Relaxed structures: CoAl(110) on Al-ended Ta2AlC(0001) (211 MAX structure)

The metal film is strained to fit the substrate, and the learned potential PET-MAD placed it. DFT then relaxed the substrate's upper half and the film's two nearest planes, with the rest of the film rigid.

The substrate's slab alone (16 Al, 16 C and 32 Ta atoms), relaxed in r2SCAN+rVV10:
64
Lattice="4.603 2.6576 0 -6.1373 10.6302 0 0 0 30.9459" pbc="T T F"
Ta 0.003 1.773 5.5
Ta 3.071 1.773 5.5
Ta -1.532 4.43 5.5
Ta 1.537 4.43 5.5
Ta -3.066 7.088 5.5
Ta 0.003 7.088 5.5
Ta -4.6 9.745 5.5
Ta -1.532 9.745 5.5
C 0.002 0.001 6.7
C -1.532 2.658 6.7
C 1.536 2.658 6.7
C -3.067 5.316 6.7
C 0.002 5.316 6.7
C -4.601 7.973 6.7
C -1.532 7.973 6.7
C -3.067 10.631 6.7
Ta 1.536 0.886 7.965
Ta 0.002 3.544 7.965
Ta 3.071 3.544 7.965
Ta -1.533 6.201 7.965
Ta 1.536 6.201 7.965
Ta -3.067 8.859 7.965
Ta 0.002 8.859 7.965
Ta -1.532 11.517 7.965
Al 0 1.772 10.207
Al 3.069 1.772 10.207
Al -1.534 4.429 10.207
Al 1.534 4.429 10.207
Al -3.069 7.087 10.207
Al 0 7.087 10.207
Al -4.603 9.744 10.207
Al -1.534 9.744 10.207
Ta 1.535 0.885 12.424
Ta 0 3.542 12.421
Ta 3.069 3.54 12.422
Ta -1.535 6.201 12.425
Ta 1.533 6.201 12.422
Ta -3.067 8.858 12.427
Ta -0.001 8.859 12.425
Ta -1.533 11.513 12.426
C 1.53 2.652 13.681
C 4.6 2.656 13.683
C -0.007 5.311 13.68
C 3.068 5.311 13.68
C -1.533 7.972 13.687
C 1.533 7.97 13.683
C -3.068 10.631 13.685
C -0.005 10.625 13.687
Ta -0.006 1.766 14.944
Ta 3.066 1.774 14.943
Ta -1.541 4.42 14.941
Ta 1.524 4.422 14.927
Ta -3.071 7.082 14.933
Ta -0.001 7.081 14.938
Ta -4.608 9.743 14.932
Ta -1.543 9.74 14.953
Al -0.01 3.531 17.147
Al -0.008 8.869 17.146
Al 3.029 3.586 17.176
Al 1.559 6.142 17.179
Al -1.528 6.227 17.165
Al -3.092 8.873 17.183
Al -4.54 11.48 17.172
Al -1.523 11.533 17.16

The substrate's slab alone (16 Al, 16 C and 32 Ta atoms), relaxed in r2SCAN+rVV10:
64
Lattice="4.603 2.6576 0 -6.1373 10.6302 0 0 0 30.9459" pbc="T T F"
Ta 0.003 1.773 5.5
Ta 3.071 1.773 5.5
Ta -1.532 4.43 5.5
Ta 1.537 4.43 5.5
Ta -3.066 7.088 5.5
Ta 0.003 7.088 5.5
Ta -4.6 9.745 5.5
Ta -1.532 9.745 5.5
C 0.002 0.001 6.7
C -1.532 2.658 6.7
C 1.536 2.658 6.7
C -3.067 5.316 6.7
C 0.002 5.316 6.7
C -4.601 7.973 6.7
C -1.532 7.973 6.7
C -3.067 10.631 6.7
Ta 1.536 0.886 7.965
Ta 0.002 3.544 7.965
Ta 3.071 3.544 7.965
Ta -1.533 6.201 7.965
Ta 1.536 6.201 7.965
Ta -3.067 8.859 7.965
Ta 0.002 8.859 7.965
Ta -1.532 11.517 7.965
Al 0 1.772 10.207
Al 3.069 1.772 10.207
Al -1.534 4.429 10.207
Al 1.534 4.429 10.207
Al -3.069 7.087 10.207
Al 0 7.087 10.207
Al -4.603 9.744 10.207
Al -1.534 9.744 10.207
Ta 1.534 0.886 12.427
Ta 0 3.543 12.427
Ta 3.069 3.543 12.427
Ta -1.534 6.201 12.427
Ta 1.534 6.201 12.427
Ta -3.069 8.858 12.427
Ta 0 8.859 12.427
Ta -1.534 11.516 12.427
C 1.531 2.656 13.688
C 4.6 2.656 13.688
C -0.003 5.314 13.688
C 3.066 5.314 13.688
C -1.537 7.971 13.688
C 1.532 7.971 13.688
C -3.072 10.629 13.688
C -0.003 10.629 13.688
Ta -0.006 1.768 14.944
Ta 3.063 1.768 14.944
Ta -1.54 4.426 14.944
Ta 1.529 4.426 14.944
Ta -3.074 7.083 14.944
Ta -0.006 7.084 14.944
Ta -4.609 9.741 14.944
Ta -1.54 9.741 14.944
Al 1.532 0.884 17.164
Al -0.003 3.542 17.164
Al 3.066 3.542 17.164
Al -1.537 6.2 17.164
Al 1.532 6.2 17.164
Al -3.071 8.857 17.164
Al -0.003 8.857 17.164
Al -1.537 11.515 17.164

The strained film alone (24 Al and 24 Co atoms), relaxed in r2SCAN+rVV10:
48
Lattice="4.603 2.6576 0 -6.1373 10.6302 0 0 0 30.9459" pbc="T T F"
Al 0.955 1.678 19.296
Al 3.256 3.007 19.296
Al -1.091 5.221 19.296
Al 1.211 6.55 19.296
Al -3.137 8.765 19.296
Al -0.835 10.093 19.296
Co -1.219 2.785 19.494
Co 1.083 4.114 19.494
Co -3.265 6.328 19.494
Co -0.963 7.657 19.494
Co -5.311 9.872 19.494
Co -3.009 11.201 19.494
Co -0.196 1.012 21.435
Co 2.106 2.341 21.435
Al -0.068 3.449 21.428
Co -2.242 4.556 21.435
Al 2.234 4.777 21.428
Co 0.06 5.885 21.435
Al -2.114 6.992 21.428
Co -4.287 8.099 21.435
Al 0.188 8.321 21.428
Co -1.986 9.428 21.435
Al -4.16 10.535 21.428
Al -1.858 11.864 21.428
Al 0.955 1.677 23.446
Co -1.219 2.784 23.446
Al 3.256 3.006 23.446
Co 1.082 4.113 23.446
Al -1.091 5.22 23.446
Co -3.265 6.328 23.446
Al 1.21 6.549 23.446
Co -0.963 7.656 23.446
Al -3.137 8.764 23.446
Co -5.311 9.871 23.446
Al -0.835 10.092 23.446
Co -3.009 11.2 23.446
Co -0.196 1.012 25.438
Co 2.105 2.341 25.438
Al -0.068 3.449 25.438
Co -2.242 4.556 25.438
Al 2.233 4.777 25.438
Co 0.06 5.885 25.438
Al -2.114 6.992 25.438
Co -4.288 8.099 25.438
Al 0.187 8.321 25.438
Co -1.986 9.428 25.438
Al -4.16 10.535 25.438
Al -1.858 11.864 25.438
